Relaxed structures from a DFT study of a regular Zn-O bond near the interface of amorphous SiO2 on amorphous InGaZnO4

They can include metastable forms and reference structures, such as a clean host or a free molecule. Learned potentials proposed many of the starting structures, and made any amorphous part.

A reaction's end (Ga20H2In20O151Si35Zn20), relaxed in r2SCAN:
248
Lattice="11 0 0 0 11 0 0 0 26.3236" pbc="T T T"
Si 9.33 10.091 0.108
O 4.757 10.299 0.065
O 7.638 9.974 0.174
O 6.726 1.896 0.405
O 9.77 0.562 0.456
O 1.555 7.479 0.518
Zn 8.842 2.16 0.615
O 4.646 3.757 0.572
Zn 0.455 5.785 0.586
Ga 6.29 0.158 0.729
O 2.165 2.513 0.727
O 2.105 10.436 0.811
In 5.413 5.802 0.933
O 9.55 6.03 0.987
O 6.654 7.473 1.156
O 10.011 9.042 1.173
In 8.646 7.576 1.906
Ga 0.926 8.725 1.902
Zn 3.003 3.886 1.978
In 1.899 1.011 2.197
O 9.044 3.243 2.193
O 1.065 4.739 2.197
O 6.066 10.786 2.492
O 4.309 5.41 2.68
Zn 4.627 9.381 2.701
O 2.718 8.461 2.831
Ga 10.691 3.62 2.869
O 10.96 7.481 3.086
O 0.739 10.251 3.138
O 6.006 2.847 3.164
O 0.451 2.022 3.327
O 3.518 10.935 3.323
O 3.143 2.543 3.441
Zn 7.863 2.491 3.485
Zn 3.669 6.997 3.747
O 8.168 8.55 3.68
Ga 5.561 4.514 3.789
O 7.021 5.633 3.916
Zn 0.805 5.914 3.906
Zn 7.411 10.291 3.869
In 5.041 1.208 4.008
O 8.561 0.829 4.238
Ga 2.253 9.848 4.152
O 5.143 8.223 4.257
O 10.366 4.535 4.507
In 10.647 0.614 4.659
In 9.966 8.183 4.795
O 2.424 6.14 4.934
Zn 6.837 7.407 4.877
Ga 2.563 2.217 5.171
O 6.166 10.889 5.281
O 1.758 0.565 5.392
In 8.403 4.943 5.385
O 4.772 4.587 5.452
O 7.294 3.152 5.576
O 2.657 9.011 5.705
O 10.582 9.845 5.771
O 4.265 1.895 5.915
O 8.6 6.962 5.859
Zn 5.035 9.314 5.969
O 0.199 7.001 6.101
O 10.116 1.865 6.311
O 1.872 3.564 6.275
Zn 10.875 3.659 6.333
Ga 3.163 4.986 6.285
In 7.929 1.238 6.362
Ga 1.901 7.529 6.512
Ga 5.639 3.507 6.735
O 6.216 7.937 6.939
In 1.998 10.489 7.25
O 9.453 4.772 7.291
O 3.026 6.394 7.443
Ga 10.007 6.625 7.504
O 8.17 10.5 7.475
O 6.141 1.828 7.611
Zn 10.041 9.827 7.645
O 4.249 10.144 7.569
Ga 4.512 0.965 7.66
O 6.599 4.911 7.654
O 4.01 3.907 7.901
Ga 7.519 8.824 7.885
O 2.749 1.266 8.198
O 1.573 8.619 8.172
Zn 10.368 1.662 8.341
O 9.219 8.121 8.288
Ga 2.399 3.038 8.445
Zn 5.659 6.601 8.357
O 8.496 2.219 8.452
O 0.323 10.997 8.463
Ga 7.965 4.026 8.598
O 0.562 3.253 8.745
O 0.363 6.155 8.776
Ga 6.829 1.46 9.406
In 2.282 6.963 9.398
O 4.352 7.624 9.486
O 6.84 9.075 9.597
O 5.038 0.707 9.683
Ga 10.773 4.674 9.659
In 4.76 9.605 9.734
Zn 4.844 4.106 9.839
O 6.628 3.293 9.921
O 8.939 4.904 9.926
Zn 0.926 9.648 9.976
O 3.132 3.038 10.242
O 6.264 6.082 10.422
O 3.466 5.56 10.577
O 2.842 10.114 10.729
O 10.309 10.322 10.845
O 7.675 0.689 10.852
In 8.361 9.615 10.894
In 3.144 1.123 10.957
O 1.378 8.003 11.086
Ga 7.915 5.842 11.212
O 0.524 4.973 11.325
Ga 4.766 6.728 11.312
O 9.764 2.522 11.411
Zn 2.354 4.265 11.521
O 8.95 7.298 11.659
Ga 10.566 0.895 11.806
In 7.732 2.661 11.804
O 1.267 1.593 11.946
O 4.756 8.495 12.033
O 5.704 2.506 12.34
In 0.13 6.907 12.345
Zn 10.56 3.839 12.612
O 7.602 4.644 12.584
In 2.688 8.932 12.714
O 7.564 9.469 12.816
O 3.599 1.104 13.04
O 4.558 5.718 13.073
O 9.915 0.059 13.393
O 2.44 4.162 13.449
O 2.176 6.863 13.388
Si 5.101 1.534 13.526
Zn 8.497 7.894 13.548
Ga 5.747 9.2 13.517
O 10.216 5.505 13.643
O 5.925 0.133 13.653
Zn 7.902 0.208 13.691
O 10.391 8.393 13.688
O 1.358 10.165 13.745
In 5.947 4.219 13.887
Si 3.103 5.616 13.888
In 1.89 2.02 13.969
O 8.206 2.102 13.997
O 10.848 2.687 14.141
Si 10.822 9.891 14.13
O 6.635 7.772 14.421
O 4.064 9.225 14.486
O 5.089 2.532 14.772
Si 9.451 2.547 14.966
Si 9.742 5.454 15.188
O 8.639 6.649 15.427
O 9.072 4.026 15.529
O 6.335 5.302 15.53
O 3.403 5.624 15.479
Si 6.984 6.73 15.629
O 10.358 10.031 15.694
O 2.117 2.01 15.946
O 0.022 5.69 16.13
Si 4.041 9.678 16.06
O 9.7 1.549 16.209
O 5.374 10.565 16.278
O 2.733 10.506 16.497
O 7.89 10.744 16.472
Si 9.491 0.007 16.645
Si 3.575 5.088 17.003
O 4.194 8.414 17.041
Si 2.469 0.999 17.12
O 4.39 3.719 17.057
O 6.64 7.384 17.073
Si 6.503 0.16 17.247
O 6.308 1.761 17.392
O 2.075 4.917 17.619
Si 0.571 5.505 17.626
Si 4.96 2.509 17.934
Si 5.216 7.481 17.871
O 3.783 1.4 17.999
O 4.424 6.086 17.963
O 1.26 0.947 18.193
O 9.928 10.761 18.174
O 0.582 6.998 18.271
O 10.569 4.564 18.489
H 8.221 7.771 18.595
O 6.46 10.508 18.726
Si 10.92 0.723 19.032
O 10.073 2.08 19.275
O 5.643 8.06 19.322
O 5.351 3.08 19.409
O 8.386 8.054 19.5
H 9.309 8.328 19.528
O 2.622 8.118 19.592
Si 1.183 7.388 19.706
Si 10.332 3.589 19.758
Si 5.896 9.57 19.908
O 0.287 0.051 20.447
O 3.123 4.009 20.424
O 4.37 9.968 20.354
O 0.176 8.423 20.452
O 1.357 6.046 20.574
O 0.651 3.534 20.678
Si 4.705 3.844 20.66
O 9.105 4.113 20.699
O 5.269 5.354 20.863
Si 3.352 8.831 20.863
Si 1.782 4.582 21.089
Si 0.618 9.742 21.316
O 6.726 9.764 21.273
O 2.183 9.579 21.7
O 4.042 7.649 21.753
O 4.958 3.003 22.018
Si 5.02 6.4 22.071
Si 8.82 3.966 22.284
O 6.479 6.961 22.43
O 7.535 3.034 22.541
O 1.93 4.713 22.686
O 10.821 9.823 22.695
Si 6.746 10.361 22.79
O 6.068 0.829 22.881
O 8.911 8.042 22.863
Si 6.102 2.428 22.998
O 10.156 3.417 23.01
O 8.544 5.409 23.033
O 8.326 10.608 23.117
Si 7.857 6.886 23.222
O 4.384 5.554 23.332
Si 9.438 9.484 23.414
Si 2.931 5.055 23.894
O 6.078 9.366 23.853
O 5.768 2.888 24.52
Si 10.573 3.431 24.581
O 2.371 6.342 24.723
O 0.743 2.344 24.821
O 2.974 3.693 24.787
O 7.58 6.925 24.834
O 9.728 9.448 24.996
O 2.998 0.92 25.129
O 2.839 9.082 25.08
O 10.912 4.922 25.173
O 9.14 3.164 25.336
Si 2.252 2.367 25.432
In 8.708 5.266 25.626
In 6.192 8.45 25.646
Si 2.758 7.57 25.711
Si 3.158 10.473 25.899
Si 5.948 3.213 26.093
O 4.311 7.277 26.195
O 6.883 4.55 26.317

A reaction's end (Ga20H2In20O151Si35Zn20), relaxed in r2SCAN:
248
Lattice="11 0 0 0 11 0 0 0 26.3236" pbc="T T T"
Si 9.331 10.091 0.108
O 4.757 10.299 0.064
O 7.638 9.974 0.174
O 6.726 1.896 0.405
O 9.77 0.562 0.458
O 1.554 7.479 0.518
Zn 8.842 2.159 0.615
O 4.646 3.756 0.572
Zn 0.455 5.785 0.586
Ga 6.29 0.158 0.729
O 2.164 2.512 0.727
O 2.105 10.436 0.811
In 5.412 5.802 0.933
O 9.549 6.03 0.988
O 6.653 7.473 1.156
O 10.011 9.042 1.174
In 8.645 7.576 1.906
Ga 0.925 8.725 1.902
Zn 3.003 3.885 1.977
In 1.898 1.01 2.197
O 9.043 3.243 2.193
O 1.064 4.738 2.197
O 6.066 10.785 2.492
O 4.309 5.41 2.68
Zn 4.627 9.38 2.701
O 2.718 8.461 2.831
Ga 10.69 3.62 2.869
O 10.96 7.481 3.086
O 0.739 10.251 3.138
O 6.005 2.847 3.165
O 0.45 2.022 3.327
O 3.517 10.934 3.323
O 3.142 2.542 3.441
Zn 7.863 2.492 3.486
Zn 3.669 6.997 3.747
O 8.168 8.55 3.68
Ga 5.56 4.514 3.789
O 7.022 5.633 3.917
Zn 0.805 5.913 3.906
Zn 7.41 10.291 3.869
In 5.04 1.208 4.007
O 8.56 0.829 4.239
Ga 2.253 9.848 4.151
O 5.143 8.222 4.257
O 10.366 4.534 4.507
In 10.647 0.613 4.659
In 9.966 8.183 4.794
O 2.424 6.139 4.934
Zn 6.837 7.407 4.877
Ga 2.563 2.216 5.171
O 6.166 10.889 5.281
O 1.758 0.564 5.392
In 8.403 4.943 5.385
O 4.772 4.587 5.452
O 7.294 3.152 5.577
O 2.657 9.011 5.705
O 10.582 9.845 5.771
O 4.265 1.895 5.915
O 8.599 6.962 5.86
Zn 5.035 9.314 5.969
O 0.199 7.001 6.102
O 10.116 1.864 6.311
O 1.872 3.564 6.276
Zn 10.875 3.659 6.332
Ga 3.163 4.986 6.285
In 7.929 1.238 6.362
Ga 1.901 7.529 6.513
Ga 5.639 3.506 6.734
O 6.216 7.937 6.939
In 1.998 10.489 7.25
O 9.454 4.772 7.292
O 3.026 6.393 7.444
Ga 10.006 6.625 7.504
O 8.17 10.5 7.476
O 6.141 1.828 7.612
Zn 10.04 9.827 7.645
O 4.248 10.143 7.569
Ga 4.512 0.964 7.66
O 6.599 4.91 7.655
O 4.01 3.907 7.901
Ga 7.519 8.823 7.885
O 2.749 1.266 8.199
O 1.573 8.619 8.173
Zn 10.368 1.662 8.341
O 9.218 8.121 8.289
Ga 2.399 3.038 8.444
Zn 5.658 6.601 8.357
O 8.496 2.219 8.452
O 0.323 10.997 8.464
Ga 7.965 4.026 8.598
O 0.562 3.252 8.747
O 0.362 6.155 8.777
Ga 6.829 1.46 9.406
In 2.282 6.963 9.398
O 4.352 7.623 9.486
O 6.84 9.074 9.597
O 5.038 0.707 9.683
Ga 10.773 4.674 9.659
In 4.76 9.605 9.733
Zn 4.844 4.106 9.838
O 6.628 3.292 9.921
O 8.939 4.903 9.926
Zn 0.926 9.647 9.976
O 3.132 3.037 10.242
O 6.264 6.081 10.422
O 3.466 5.56 10.578
O 2.842 10.114 10.73
O 10.309 10.321 10.847
O 7.675 0.689 10.852
In 8.36 9.615 10.893
In 3.144 1.123 10.957
O 1.378 8.003 11.086
Ga 7.915 5.841 11.213
O 0.524 4.972 11.325
Ga 4.766 6.727 11.312
O 9.764 2.521 11.412
Zn 2.354 4.264 11.521
O 8.95 7.297 11.659
Ga 10.566 0.894 11.807
In 7.732 2.66 11.804
O 1.267 1.592 11.947
O 4.757 8.494 12.033
O 5.704 2.505 12.341
In 0.13 6.907 12.345
Zn 10.56 3.838 12.613
O 7.602 4.644 12.584
In 2.688 8.932 12.714
O 7.564 9.469 12.817
O 3.599 1.104 13.04
O 4.558 5.717 13.073
O 9.916 0.059 13.395
O 2.441 4.162 13.45
O 2.176 6.863 13.388
Si 5.101 1.534 13.526
Zn 8.497 7.894 13.548
Ga 5.747 9.2 13.517
O 10.216 5.505 13.643
O 5.925 0.132 13.653
Zn 7.902 0.208 13.691
O 10.391 8.392 13.688
O 1.358 10.164 13.746
In 5.947 4.219 13.887
Si 3.103 5.616 13.888
In 1.89 2.02 13.97
O 8.206 2.102 13.997
O 10.848 2.687 14.141
Si 10.823 9.89 14.131
O 6.635 7.771 14.42
O 4.064 9.225 14.486
O 5.089 2.531 14.772
Si 9.451 2.547 14.966
Si 9.742 5.454 15.188
O 8.639 6.649 15.427
O 9.072 4.026 15.53
O 6.336 5.302 15.53
O 3.403 5.623 15.479
Si 6.984 6.73 15.629
O 10.359 10.031 15.695
O 2.117 2.01 15.947
O 0.023 5.69 16.13
Si 4.042 9.678 16.06
O 9.701 1.549 16.209
O 5.375 10.564 16.278
O 2.734 10.506 16.497
O 7.89 10.745 16.473
Si 9.492 0.007 16.646
Si 3.574 5.088 17.003
O 4.193 8.413 17.04
Si 2.47 0.998 17.12
O 4.389 3.718 17.056
O 6.64 7.384 17.072
Si 6.503 0.16 17.247
O 6.308 1.762 17.392
O 2.074 4.917 17.62
Si 0.571 5.507 17.626
Si 4.96 2.509 17.934
Si 5.216 7.481 17.87
O 3.784 1.4 17.999
O 4.424 6.085 17.963
O 1.261 0.946 18.194
O 9.929 10.762 18.175
O 0.584 7 18.27
O 10.569 4.566 18.49
H 8.213 7.778 18.585
O 6.461 10.509 18.726
Si 10.921 0.724 19.033
O 10.074 2.082 19.274
O 5.643 8.06 19.321
O 5.352 3.08 19.408
O 8.384 8.062 19.489
H 9.305 8.341 19.509
O 2.623 8.119 19.592
Si 1.183 7.39 19.706
Si 10.332 3.591 19.758
Si 5.898 9.569 19.908
O 0.286 0.053 20.449
O 3.123 4.011 20.423
O 4.372 9.968 20.355
O 0.177 8.426 20.45
O 1.357 6.047 20.573
O 0.652 3.536 20.678
Si 4.705 3.844 20.66
O 9.105 4.113 20.7
O 5.27 5.354 20.864
Si 3.354 8.831 20.864
Si 1.782 4.584 21.088
Si 0.619 9.743 21.315
O 6.728 9.763 21.273
O 2.184 9.58 21.699
O 4.042 7.649 21.754
O 4.957 3.002 22.017
Si 5.02 6.4 22.072
Si 8.82 3.966 22.285
O 6.48 6.961 22.43
O 7.534 3.035 22.541
O 1.932 4.715 22.685
O 10.822 9.822 22.696
Si 6.747 10.36 22.789
O 6.07 0.829 22.88
O 8.912 8.041 22.864
Si 6.101 2.427 22.997
O 10.155 3.416 23.01
O 8.544 5.409 23.035
O 8.328 10.607 23.117
Si 7.857 6.886 23.223
O 4.385 5.554 23.333
Si 9.439 9.484 23.415
Si 2.932 5.055 23.894
O 6.079 9.366 23.853
O 5.766 2.887 24.519
Si 10.572 3.43 24.581
O 2.371 6.342 24.723
O 0.743 2.343 24.821
O 2.973 3.692 24.786
O 7.58 6.926 24.835
O 9.729 9.448 24.997
O 2.998 0.92 25.128
O 2.839 9.081 25.08
O 10.911 4.921 25.173
O 9.139 3.163 25.336
Si 2.252 2.366 25.431
In 8.708 5.265 25.626
In 6.191 8.451 25.646
Si 2.758 7.57 25.71
Si 3.158 10.472 25.899
Si 5.947 3.213 26.092
O 4.311 7.278 26.195
O 6.882 4.55 26.316

A reaction's end (Ga20H2In20O151Si35Zn20), relaxed in r2SCAN:
248
Lattice="11 0 0 0 11 0 0 0 26.3236" pbc="T T T"
Si 9.318 10.078 0.114
O 4.714 10.272 0.128
O 7.625 9.964 0.177
O 6.708 1.879 0.387
O 9.761 0.545 0.477
O 1.556 7.454 0.525
Zn 8.819 2.132 0.63
O 4.632 3.745 0.561
Zn 0.476 5.764 0.588
Ga 6.267 0.146 0.726
O 2.144 2.49 0.722
O 2.042 10.407 0.797
In 5.42 5.779 0.958
O 9.58 5.983 1.047
O 6.704 7.419 1.15
O 10.007 9.015 1.155
In 8.684 7.547 1.95
Ga 0.906 8.732 1.891
Zn 2.985 3.875 1.972
In 1.848 1.001 2.187
O 9.016 3.24 2.186
O 1.06 4.729 2.205
O 6.05 10.802 2.489
O 4.285 5.402 2.677
Zn 4.582 9.402 2.651
O 2.656 8.465 2.824
Ga 10.659 3.633 2.868
O 10.915 7.49 3.093
O 0.698 10.265 3.127
O 5.981 2.859 3.151
O 0.422 2.036 3.326
O 3.475 10.934 3.283
O 3.12 2.537 3.421
Zn 7.837 2.504 3.493
Zn 3.629 7.002 3.719
O 8.158 8.571 3.682
Ga 5.543 4.52 3.792
O 7.006 5.645 3.895
Zn 0.775 5.924 3.903
Zn 7.364 10.296 3.889
In 4.997 1.215 3.974
Ga 2.214 9.86 4.146
O 8.533 0.833 4.24
O 5.104 8.228 4.173
O 10.325 4.562 4.494
In 10.623 0.614 4.651
Zn 6.789 7.421 4.828
In 9.946 8.202 4.818
O 2.396 6.157 4.927
Ga 2.53 2.232 5.15
O 6.08 10.883 5.254
O 1.754 0.568 5.361
O 4.752 4.619 5.448
In 8.371 4.988 5.4
O 7.274 3.182 5.554
O 2.658 9.008 5.687
O 10.692 9.832 5.764
O 4.239 1.929 5.883
O 8.559 7.011 5.873
Zn 4.949 9.305 5.915
O 0.177 7.004 6.12
O 1.844 3.586 6.24
In 7.928 1.279 6.349
O 10.121 1.88 6.289
Zn 10.853 3.682 6.316
Ga 3.134 4.995 6.274
Ga 1.884 7.538 6.51
Ga 5.608 3.524 6.722
O 6.144 7.901 6.832
O 8.207 10.429 7.237
In 1.949 10.493 7.226
O 9.442 4.802 7.282
O 2.993 6.392 7.443
Ga 10.015 6.636 7.544
O 4.203 10.149 7.54
Ga 4.463 0.968 7.6
O 6.102 1.825 7.564
O 6.593 4.928 7.628
Zn 10.047 9.822 7.615
Ga 7.499 8.792 7.692
O 3.985 3.91 7.894
O 2.706 1.279 8.137
O 1.566 8.623 8.177
Zn 10.349 1.675 8.328
Zn 5.665 6.609 8.348
O 9.185 8.138 8.284
O 8.463 2.221 8.377
Ga 2.38 3.037 8.446
O 0.29 0.003 8.46
Ga 7.951 4.026 8.573
O 0.544 3.26 8.722
O 0.357 6.166 8.815
Ga 6.725 1.513 9.355
In 2.304 6.962 9.409
O 6.787 9.143 9.366
O 4.374 7.611 9.478
O 4.968 0.733 9.647
Ga 10.778 4.667 9.669
In 4.733 9.614 9.677
Zn 4.81 4.103 9.846
O 6.594 3.319 9.887
O 8.947 4.808 9.924
Zn 0.94 9.613 9.982
O 3.091 3.023 10.243
O 6.316 6.105 10.454
O 3.5 5.549 10.59
In 8.341 9.702 10.596
O 7.655 0.717 10.697
O 2.842 10.097 10.719
O 10.311 10.273 10.83
In 3.128 1.105 10.969
O 1.407 7.968 11.105
Ga 7.95 5.754 11.233
O 0.526 4.906 11.347
Ga 4.81 6.722 11.336
O 9.753 2.41 11.43
Zn 2.373 4.268 11.54
O 9.109 7.122 11.582
In 7.718 2.555 11.803
Ga 10.582 0.806 11.85
O 1.265 1.524 11.989
O 4.727 8.442 12.087
O 5.661 2.533 12.296
In 0.143 6.852 12.348
O 7.455 9.367 12.377
Zn 10.522 3.758 12.589
O 7.658 4.526 12.582
In 2.74 8.889 12.745
O 3.576 1.105 13.055
O 4.552 5.641 13.079
Zn 8.455 7.979 13.253
O 5.935 0.133 13.434
O 2.177 6.833 13.411
O 9.939 10.933 13.411
Si 5.108 1.51 13.474
O 2.423 4.154 13.48
Ga 5.906 9.155 13.527
Zn 7.918 0.034 13.702
O 10.23 5.416 13.686
O 10.326 8.253 13.773
O 1.349 9.978 13.823
In 5.961 4.174 13.855
Si 3.111 5.596 13.901
O 8.219 1.978 14.011
In 1.913 2.053 13.992
O 6.719 7.231 13.968
O 10.844 2.617 14.136
Si 10.798 9.756 14.182
O 4.256 9.22 14.565
O 5.123 2.473 14.753
O 7.505 9.451 14.79
Si 9.459 2.42 14.967
Si 9.855 5.274 15.222
Si 6.929 6.618 15.44
O 3.444 5.678 15.489
O 9.117 3.908 15.585
O 6.523 5.114 15.568
O 8.724 6.548 15.658
H 7.356 9.605 15.726
O 10.301 9.891 15.749
H 9.175 7.394 15.84
O 2.135 2.21 15.976
Si 4.167 9.823 16.076
O 9.758 1.433 16.212
O 0.1 5.607 16.164
O 2.862 10.726 16.355
O 5.526 10.665 16.382
O 6.496 7.527 16.702
Si 9.594 10.929 16.772
Si 3.639 5.187 17.019
O 8 10.738 17.006
Si 2.578 1.162 17.088
O 4.494 3.846 17.055
O 4.151 8.639 17.18
Si 6.549 0.307 17.449
O 6.438 1.919 17.427
O 2.167 5 17.689
Si 0.623 5.459 17.682
Si 5.256 7.632 17.772
Si 5.066 2.641 17.929
O 4.498 6.227 17.927
O 3.911 1.518 17.951
O 1.442 1.071 18.233
O 10.264 10.662 18.208
O 0.486 6.949 18.317
O 10.67 4.441 18.5
O 6.279 10.798 18.958
Si 0.141 0.701 19.074
O 5.888 8.188 19.169
O 10.169 1.976 19.328
O 5.395 3.171 19.426
O 2.543 7.991 19.665
Si 10.417 3.493 19.791
Si 1.058 7.351 19.766
Si 5.814 9.63 19.952
O 3.177 4.195 20.437
O 4.267 9.832 20.384
O 0.565 0.042 20.477
O 0.104 8.431 20.498
O 1.168 6.001 20.641
O 0.743 3.449 20.711
Si 4.739 3.889 20.69
O 9.166 4.036 20.686
Si 3.289 8.684 20.933
O 5.426 5.334 20.954
Si 1.782 4.593 21.125
O 6.657 9.698 21.321
Si 0.638 9.708 21.365
O 4.057 7.531 21.77
O 2.155 9.386 21.841
O 4.916 2.977 22.014
Si 5.08 6.35 22.158
Si 8.822 3.932 22.265
O 7.509 3.029 22.509
O 6.492 6.998 22.545
O 1.954 4.713 22.715
O 10.775 9.911 22.688
Si 6.698 10.341 22.825
O 6.035 0.816 22.861
O 8.936 8.042 22.855
Si 6.08 2.415 22.984
O 10.14 3.377 23.017
O 8.561 5.4 22.956
O 8.277 10.591 23.131
Si 7.917 6.865 23.25
O 4.428 5.491 23.394
Si 9.42 9.498 23.417
Si 2.956 5.013 23.93
O 6.026 9.386 23.92
O 5.76 2.874 24.507
Si 10.559 3.399 24.588
O 0.729 2.309 24.816
O 2.975 3.634 24.787
O 2.403 6.295 24.763
O 7.684 6.903 24.864
O 9.716 9.456 24.994
O 2.982 0.879 25.133
O 2.839 9.044 25.089
O 10.904 4.89 25.181
O 9.128 3.134 25.346
Si 2.235 2.323 25.432
In 8.723 5.226 25.703
Si 2.772 7.541 25.736
In 6.23 8.408 25.67
Si 3.131 10.436 25.915
Si 5.931 3.198 26.082
O 4.328 7.266 26.225
O 6.867 4.532 26.305

A reaction's end (Ga20H2In20O151Si35Zn20), relaxed in HSE06:
248
Lattice="11 0 0 0 11 0 0 0 26.3236" pbc="T T T"
O 4.761 10.322 0.007
Si 9.318 10.089 0.087
O 7.628 9.969 0.168
O 9.752 0.56 0.415
O 6.712 1.9 0.404
O 1.555 7.496 0.52
Zn 8.838 2.162 0.583
O 4.645 3.766 0.558
Zn 0.432 5.808 0.585
Ga 6.276 0.158 0.71
O 2.167 2.506 0.717
O 2.14 10.457 0.809
In 5.393 5.803 0.916
O 9.526 6.055 0.982
O 6.649 7.459 1.111
O 9.999 9.051 1.159
In 8.62 7.609 1.865
Ga 0.929 8.723 1.913
Zn 2.994 3.878 1.973
In 1.902 1.011 2.192
O 9.047 3.227 2.177
O 1.044 4.735 2.187
O 6.044 10.78 2.471
O 4.316 5.411 2.672
Zn 4.609 9.389 2.73
O 2.717 8.469 2.842
Ga 10.684 3.609 2.861
O 10.971 7.488 3.086
O 0.744 10.257 3.116
O 5.987 2.836 3.19
O 0.435 2.006 3.305
O 3.505 10.941 3.348
O 3.117 2.535 3.435
Zn 7.851 2.496 3.462
O 8.162 8.555 3.645
Ga 5.543 4.507 3.796
Zn 3.658 6.995 3.753
Zn 7.407 10.304 3.847
O 7.006 5.609 3.923
Zn 0.798 5.906 3.896
In 5.03 1.201 4.013
O 8.548 0.844 4.236
Ga 2.232 9.856 4.159
O 5.135 8.216 4.269
O 10.352 4.525 4.495
In 10.63 0.621 4.646
Zn 6.837 7.399 4.846
In 9.948 8.168 4.769
O 2.411 6.138 4.938
Ga 2.548 2.203 5.166
O 6.161 10.89 5.263
O 1.728 0.559 5.391
In 8.405 4.946 5.372
O 4.751 4.576 5.457
O 7.291 3.171 5.592
O 2.618 9.015 5.71
O 10.538 9.844 5.713
O 8.585 6.959 5.817
O 4.243 1.877 5.898
Zn 5.057 9.317 5.977
O 0.181 7.02 6.102
O 10.101 1.864 6.301
O 1.858 3.559 6.252
Zn 10.863 3.658 6.327
Ga 3.14 4.977 6.288
In 7.922 1.258 6.353
Ga 1.884 7.528 6.518
Ga 5.64 3.528 6.741
O 6.227 7.955 6.964
In 1.988 10.487 7.25
O 9.441 4.793 7.28
O 2.983 6.378 7.449
Ga 10.007 6.63 7.504
O 8.167 10.522 7.452
Ga 4.491 0.976 7.64
O 6.118 1.841 7.599
Zn 10.032 9.831 7.591
O 4.24 10.155 7.56
O 6.58 4.914 7.678
O 3.983 3.89 7.897
Ga 7.522 8.857 7.891
O 2.731 1.262 8.168
O 1.58 8.624 8.182
Zn 10.352 1.66 8.333
O 9.211 8.13 8.253
O 8.475 2.233 8.439
Zn 5.696 6.631 8.39
O 0.305 10.984 8.446
Ga 2.382 3.02 8.454
Ga 7.957 4.033 8.596
O 0.55 3.259 8.737
O 0.355 6.166 8.784
Ga 6.793 1.491 9.394
In 2.284 6.972 9.4
O 4.346 7.641 9.498
O 6.839 9.127 9.596
O 5.016 0.717 9.67
Ga 10.774 4.683 9.657
In 4.741 9.623 9.703
Zn 4.816 4.087 9.82
O 6.612 3.308 9.924
O 8.941 4.888 9.924
Zn 0.911 9.644 9.985
O 3.106 3.016 10.247
O 6.293 6.137 10.428
O 3.487 5.559 10.564
O 2.85 10.122 10.741
O 7.654 0.728 10.824
In 8.334 9.702 10.893
O 10.295 10.346 10.855
In 3.151 1.119 11.001
O 1.381 7.993 11.095
Ga 7.93 5.835 11.213
O 0.523 4.969 11.325
Ga 4.777 6.733 11.31
O 9.769 2.5 11.446
Zn 2.359 4.283 11.516
O 8.979 7.262 11.678
In 7.741 2.654 11.804
Ga 10.585 0.889 11.857
O 1.284 1.573 11.993
O 4.748 8.48 12.06
O 5.728 2.496 12.348
In 0.125 6.902 12.351
Zn 10.562 3.835 12.623
O 7.602 4.628 12.569
In 2.694 8.907 12.722
O 7.564 9.483 12.803
O 3.619 1.136 13.065
O 4.569 5.706 13.068
O 9.931 0.032 13.423
O 2.459 4.163 13.446
O 2.193 6.851 13.384
Si 5.128 1.541 13.54
Zn 8.503 7.902 13.527
Ga 5.753 9.199 13.522
O 5.937 0.134 13.673
O 10.236 5.495 13.659
O 10.395 8.373 13.706
Zn 7.913 0.197 13.757
O 1.368 10.112 13.755
In 5.967 4.228 13.883
Si 3.121 5.613 13.888
In 1.917 2.059 13.992
O 8.238 2.093 14.005
O 10.869 2.684 14.152
Si 10.837 9.862 14.152
O 6.676 7.797 14.439
O 4.084 9.232 14.497
O 5.133 2.548 14.773
Si 9.475 2.54 14.975
Si 9.759 5.446 15.201
O 8.659 6.634 15.443
O 9.097 4.016 15.542
O 6.348 5.323 15.509
O 3.416 5.615 15.476
Si 7.013 6.737 15.635
O 10.369 10.013 15.714
O 2.13 1.989 15.96
O 0.037 5.686 16.141
Si 4.064 9.679 16.068
O 9.728 1.537 16.211
O 5.39 10.57 16.295
O 2.758 10.498 16.514
O 7.904 10.762 16.477
Si 9.509 0.002 16.654
Si 3.59 5.091 17.002
O 4.222 8.41 17.036
Si 2.484 0.986 17.135
O 4.399 3.72 17.065
O 6.665 7.374 17.082
Si 6.518 0.167 17.259
O 6.313 1.764 17.414
O 2.092 4.928 17.619
Si 0.587 5.505 17.633
Si 4.964 2.512 17.946
Si 5.239 7.48 17.868
O 3.791 1.403 18.011
O 4.442 6.089 17.954
O 1.278 0.919 18.207
O 9.937 10.758 18.183
O 0.593 6.996 18.278
O 10.591 4.56 18.493
H 8.252 7.639 18.67
O 6.486 10.506 18.731
Si 10.934 0.712 19.039
O 10.101 2.075 19.27
O 5.655 8.071 19.315
O 5.348 3.085 19.417
O 8.425 7.869 19.585
O 2.626 8.129 19.59
H 9.337 8.167 19.618
Si 1.198 7.386 19.708
Si 10.341 3.584 19.755
Si 5.895 9.577 19.905
O 4.372 9.973 20.347
O 0.286 0.039 20.456
O 3.118 3.982 20.456
O 0.191 8.412 20.462
O 1.388 6.043 20.565
O 0.646 3.544 20.691
Si 4.702 3.838 20.672
O 9.1 4.09 20.68
O 5.248 5.352 20.867
Si 3.357 8.838 20.859
Si 1.781 4.582 21.099
Si 0.627 9.733 21.32
O 6.728 9.773 21.262
O 4.046 7.659 21.745
O 2.192 9.586 21.697
O 4.973 2.996 22.022
Si 5.008 6.403 22.068
Si 8.819 3.964 22.266
O 6.467 6.955 22.429
O 7.544 3.027 22.537
O 1.912 4.734 22.694
O 10.834 9.803 22.701
O 8.906 8.038 22.845
Si 6.763 10.363 22.778
O 6.086 0.827 22.888
Si 6.115 2.423 22.998
O 10.152 3.429 23.001
O 8.538 5.411 22.987
O 8.345 10.605 23.088
Si 7.856 6.879 23.197
O 4.362 5.567 23.326
Si 9.44 9.473 23.4
O 6.108 9.364 23.84
Si 2.916 5.069 23.896
O 5.779 2.889 24.516
Si 10.56 3.459 24.571
O 2.364 6.352 24.732
O 0.727 2.375 24.826
O 2.961 3.704 24.783
O 7.586 6.913 24.808
O 9.706 9.432 24.983
O 2.972 0.93 25.101
O 2.828 9.093 25.074
O 10.884 4.948 25.165
O 9.13 3.193 25.323
Si 2.239 2.376 25.422
In 8.694 5.278 25.631
In 6.195 8.445 25.619
Si 2.752 7.586 25.709
Si 3.16 10.49 25.877
Si 5.946 3.219 26.087
O 4.305 7.288 26.186
O 6.872 4.556 26.316
